Relaxed point defects in TiTa4SbSi2 (I4/mcm)

Each is one defect in a periodic cell, named by the atoms that it adds and removes. Nearby atoms may have rearranged, and its site needn't be the most stable one. Unless it was free, the lattice is the bulk crystal's, which may come from another functional.

One Ti vacancy (Sb8Si16Ta32Ti7), relaxed in r2SCAN:
63
Lattice="-6.6486 -6.6486 0 6.6486 -6.6486 0 0 0 12.0114" pbc="T T T"
Si 0.841 -10.971 0
Si -0.878 -9.099 0
Si -4.323 -7.49 0
Si 2.45 -7.526 0
Ti 0 -6.649 0
Si -2.45 -5.771 0
Si 4.323 -5.808 0
Si 0.878 -4.198 0
Ti -3.324 -3.324 0
Ti 3.324 -3.324 0
Si -0.841 -2.326 0
Ta -1.091 -11.01 1.742
Ta 1.072 -8.916 1.704
Ta -2.267 -7.721 1.704
Ta 4.361 -7.74 1.742
Ta -4.361 -5.558 1.742
Ta 2.267 -5.576 1.704
Ta -1.072 -4.381 1.704
Ta 1.091 -2.287 1.742
Sb 0 0 2.919
Sb 0 -6.649 2.975
Sb -3.324 -3.324 3.008
Sb 3.324 -3.324 3.008
Ta 1.066 -11.058 4.285
Ta -1.073 -8.897 4.28
Ta -4.41 -7.714 4.285
Ta 2.248 -7.721 4.28
Ta -2.248 -5.576 4.28
Ta 4.41 -5.583 4.285
Ta 1.073 -4.4 4.28
Ta -1.066 -2.239 4.285
Si -0.886 -10.854 6.006
Si 0.883 -9.095 6.006
Si -2.446 -7.531 6.006
Si 4.205 -7.535 6.006
Ti 0 -6.649 6.006
Si -4.205 -5.763 6.006
Si 2.446 -5.766 6.006
Si -0.883 -4.203 6.006
Ti -3.324 -3.324 6.006
Ti 3.324 -3.324 6.006
Si 0.886 -2.443 6.006
Ti 0 0 6.006
Ta 1.066 -11.058 7.726
Ta -1.073 -8.897 7.731
Ta -4.41 -7.714 7.726
Ta 2.248 -7.721 7.731
Ta -2.248 -5.576 7.731
Ta 4.41 -5.583 7.726
Ta 1.073 -4.4 7.731
Ta -1.066 -2.239 7.726
Sb 0 -6.649 9.036
Sb -3.324 -3.324 9.003
Sb 3.324 -3.324 9.003
Sb 0 0 9.093
Ta -1.091 -11.01 10.27
Ta 1.072 -8.916 10.307
Ta -2.267 -7.721 10.307
Ta 4.361 -7.74 10.27
Ta -4.361 -5.558 10.27
Ta 2.267 -5.576 10.307
Ta -1.072 -4.381 10.307
Ta 1.091 -2.287 10.27

One Ta vacancy (Sb8Si16Ta31Ti8), relaxed in r2SCAN:
63
Lattice="-6.6486 -6.6486 0 6.6486 -6.6486 0 0 0 12.0114" pbc="T T T"
Si 0.889 -4.194 0.004
Si -0.87 -2.436 0.004
Si 0.911 -10.772 0.106
Si -0.799 -9.062 0.106
Si 2.385 -7.588 0.117
Ta -1.105 -11.078 1.723
Ta -2.283 -7.703 1.729
Ta 4.431 -7.711 1.705
Ta -4.379 -5.607 1.729
Ta 2.262 -5.542 1.705
Ta 1.089 -2.235 1.715
Ta -1.065 -4.389 1.774
Sb 3.135 -9.889 2.86
Sb 0.084 -6.838 2.86
Sb 3.319 -3.324 3.014
Sb 0 -0.005 3.014
Ta -2.228 -5.552 4.231
Ta 1.071 -11.077 4.317
Ta -1.104 -8.902 4.317
Ta -4.397 -7.721 4.282
Ta 2.275 -7.698 4.329
Ta 4.398 -5.575 4.302
Ta 1.035 -4.446 4.25
Ta -1.121 -2.29 4.25
Si -0.887 -10.86 6.029
Ti -3.327 -9.968 6.012
Si 0.882 -9.091 5.993
Si -2.437 -7.516 5.995
Si 4.214 -7.535 6.009
Ti -6.644 -6.652 6.012
Ti -0.001 -6.645 5.999
Si -4.191 -5.761 5.995
Si 2.438 -5.759 6.009
Si -0.893 -4.217 5.998
Ti -3.321 -3.325 5.999
Si 0.871 -2.454 5.974
Ta 1.075 -11.043 7.731
Ta -1.07 -8.898 7.731
Ta -4.401 -7.725 7.721
Ta 2.255 -7.718 7.724
Ta -2.252 -5.576 7.733
Ta 4.392 -5.581 7.742
Ta 1.069 -4.394 7.723
Ta -1.07 -2.255 7.723
Sb -0.002 -13.291 9.015
Sb -3.318 -9.975 9.015
Sb 3.323 -9.967 9.016
Sb 0.006 -6.65 9.016
Ta -1.041 -11.014 10.304
Ta 1.099 -8.874 10.319
Ta -2.238 -7.734 10.298
Ta 4.393 -7.712 10.291
Ta -4.409 -5.562 10.298
Ta 2.261 -5.58 10.291
Ta -1.061 -4.385 10.282
Ta 1.073 -2.251 10.281
Ti 0.013 -13.279 12
Ti -3.306 -9.96 12
Si -4.203 -7.527 11.994
Ti 0 -6.611 11.981
Si -2.43 -5.754 12.01
Si 4.208 -5.765 11.995
Ti -3.287 -3.324 11.981

One Si vacancy (Sb8Si15Ta32Ti8), relaxed in r2SCAN:
63
Lattice="-6.6486 -6.6486 0 6.6486 -6.6486 0 0 0 12.0114" pbc="T T T"
Ti 0.003 -13.278 0
Si 0.913 -10.823 0
Ti -3.305 -9.97 0
Ti 3.319 -9.945 0
Si -0.85 -9.059 0
Si -4.209 -7.533 0
Ti 0.028 -6.654 0
Si -2.437 -5.761 0
Si 4.174 -5.799 0
Si 0.902 -4.236 0
Si -0.911 -2.422 0
Ta -1.045 -11.018 1.71
Ta 1.122 -8.851 1.701
Ta -2.26 -7.723 1.724
Ta 4.349 -7.702 1.719
Ta -4.399 -5.584 1.724
Ta 2.271 -5.624 1.719
Ta -1.067 -4.391 1.713
Ta 1.068 -2.256 1.716
Sb 6.628 -6.653 2.983
Sb 0.002 -6.648 2.984
Sb -3.324 -3.323 2.984
Sb 3.32 -3.345 2.983
Ta 1.073 -11.051 4.276
Ta -1.079 -8.9 4.276
Ta -4.403 -7.727 4.274
Ta 2.253 -7.72 4.277
Ta -2.252 -5.577 4.283
Ta 4.402 -5.571 4.297
Ta 1.072 -4.403 4.281
Ta -1.079 -2.252 4.281
Si -0.877 -10.85 6.006
Si 0.884 -9.089 6.006
Si -2.447 -7.536 6.006
Si 4.202 -7.536 6.006
Ti -0.005 -6.651 6.006
Ti 6.644 -6.648 6.006
Si -4.212 -5.771 6.006
Si 2.437 -5.771 6.006
Si -0.884 -4.208 6.006
Ti -3.327 -3.329 6.006
Ti 3.325 -3.329 6.006
Si 0.881 -2.444 6.006
Ta 1.073 -11.051 7.735
Ta -1.079 -8.9 7.735
Ta -4.403 -7.727 7.737
Ta 2.253 -7.72 7.734
Ta -2.252 -5.577 7.728
Ta 4.402 -5.571 7.715
Ta 1.072 -4.403 7.73
Ta -1.079 -2.252 7.73
Sb 6.628 -6.653 9.028
Sb 0.002 -6.648 9.027
Sb -3.324 -3.323 9.027
Sb 3.32 -3.345 9.028
Ta -1.045 -11.018 10.301
Ta 1.122 -8.851 10.31
Ta -2.26 -7.723 10.288
Ta 4.349 -7.702 10.292
Ta -4.399 -5.584 10.288
Ta 2.271 -5.624 10.292
Ta -1.067 -4.391 10.298
Ta 1.068 -2.256 10.296

One Sb vacancy (Sb7Si16Ta32Ti8), relaxed in r2SCAN:
63
Lattice="-6.6486 -6.6486 0 6.6486 -6.6486 0 0 0 12.0114" pbc="T T T"
Si 0.892 -10.881 0.021
Si -0.879 -9.128 0.034
Si -4.232 -7.541 0.021
Si 2.479 -7.528 0.034
Si -2.479 -5.77 0.034
Si 4.232 -5.756 0.021
Si 0.879 -4.169 0.034
Ti -3.324 -3.324 0.018
Ti 3.324 -3.324 0.018
Si -0.892 -2.417 0.021
Ta 1.092 -8.897 1.72
Ta -2.249 -7.74 1.72
Ta 2.249 -5.557 1.72
Ta -1.092 -4.4 1.72
Ta -0.99 -11.147 1.81
Ta 4.498 -7.638 1.81
Ta -4.498 -5.659 1.81
Ta 0.99 -2.151 1.81
Sb 0 -6.649 3.003
Sb -3.324 -3.324 3.003
Sb 3.324 -3.324 3.003
Ta 0.99 -11.147 4.196
Ta -4.498 -7.638 4.196
Ta 4.498 -5.659 4.196
Ta -0.99 -2.151 4.196
Ta -1.092 -8.897 4.286
Ta 2.249 -7.74 4.286
Ta -2.249 -5.557 4.286
Ta 1.092 -4.4 4.286
Si -0.892 -10.881 5.985
Si 0.879 -9.128 5.972
Si -2.479 -7.528 5.972
Si 4.232 -7.541 5.985
Ti 0 -6.649 6.009
Si -4.232 -5.756 5.985
Si 2.479 -5.77 5.972
Si -0.879 -4.169 5.972
Ti -3.324 -3.324 5.988
Ti 3.324 -3.324 5.988
Si 0.892 -2.417 5.985
Ti 0 0 6.034
Ta 1.068 -11.042 7.729
Ta -1.077 -8.896 7.711
Ta -4.393 -7.717 7.729
Ta 2.247 -7.726 7.711
Ta -2.247 -5.572 7.711
Ta 4.393 -5.58 7.729
Ta 1.077 -4.402 7.711
Ta -1.068 -2.255 7.729
Sb 0 -6.649 9.009
Sb -3.324 -3.324 9.009
Sb 3.324 -3.324 9.009
Sb 0 0 9.009
Ta -1.068 -11.042 10.288
Ta 1.077 -8.896 10.306
Ta -2.247 -7.726 10.306
Ta 4.393 -7.717 10.288
Ta -4.393 -5.58 10.288
Ta 2.247 -5.572 10.306
Ta -1.077 -4.402 10.306
Ta 1.068 -2.255 10.288
Ti 0 -6.649 12.008
Ti 0 0 11.983
